Relaxed structures from a DFT study of the reaction Al(CH3)3* → Al(CH3)2* + CH3* on Mo(110) precovered with 7.1 F per nm²

They can include metastable forms and reference structures, such as a clean host or a free molecule. Learned potentials proposed many of the starting structures, and made any amorphous part.

A slab (F8Mo64), relaxed in rev-vdW-DF2 with the first 32 atoms held:
72
Lattice="10.9074 0 0 -3.6358 10.2836 0 0 0 25" pbc="T T F"
Mo 0 0 6
Mo 2.727 0 6
Mo 5.454 0 6
Mo 8.181 0 6
Mo -0.909 2.571 6
Mo 1.818 2.571 6
Mo 4.545 2.571 6
Mo 7.272 2.571 6
Mo -1.818 5.142 6
Mo 0.909 5.142 6
Mo 3.636 5.142 6
Mo 6.363 5.142 6
Mo -2.727 7.713 6
Mo 0 7.713 6
Mo 2.727 7.713 6
Mo 5.454 7.713 6
Mo 0.909 1.285 8.226
Mo 3.636 1.285 8.226
Mo 6.363 1.285 8.226
Mo 9.089 1.285 8.226
Mo 0 3.856 8.226
Mo 2.727 3.856 8.226
Mo 5.454 3.856 8.226
Mo 8.181 3.856 8.226
Mo -0.909 6.427 8.226
Mo 1.818 6.427 8.226
Mo 4.545 6.427 8.226
Mo 7.272 6.427 8.226
Mo -1.818 8.998 8.226
Mo 0.909 8.998 8.226
Mo 3.636 8.998 8.226
Mo 6.363 8.998 8.226
Mo -0.891 2.561 10.436
Mo 1.842 2.562 10.441
Mo 4.574 2.569 10.432
Mo 7.29 2.564 10.441
Mo 0.912 5.141 10.435
Mo 2.728 7.708 10.435
Mo 2.739 0.01 10.507
Mo 5.456 0.003 10.504
Mo 10.902 0.011 10.483
Mo -1.813 5.139 10.474
Mo 3.653 5.134 10.457
Mo 6.377 5.144 10.482
Mo -2.709 7.7 10.461
Mo 0.021 7.704 10.465
Mo 5.459 7.713 10.495
Mo 4.549 10.281 10.515
Mo 2.767 3.831 12.549
Mo -1.872 8.931 12.544
Mo 0.114 3.826 12.553
Mo 5.565 3.783 12.608
Mo 8.333 3.783 12.628
Mo 1.837 6.367 12.584
Mo 4.477 6.426 12.637
Mo 7.272 6.414 12.645
Mo 3.605 8.903 12.638
Mo 0.928 1.316 12.708
Mo 3.565 1.31 12.677
Mo 6.308 1.38 12.662
Mo 9.043 1.371 12.668
Mo -0.824 6.331 12.687
Mo 1.036 8.838 12.67
Mo 6.547 8.877 12.677
F 4.859 0.33 14.075
F 7.572 0.419 14.068
F 10.297 0.434 14.106
F 5.724 5.487 14.089
F 8.522 5.548 14.136
F -0.647 8.152 14.103
F 4.956 8.191 14.127
F 2.225 0.983 14.318
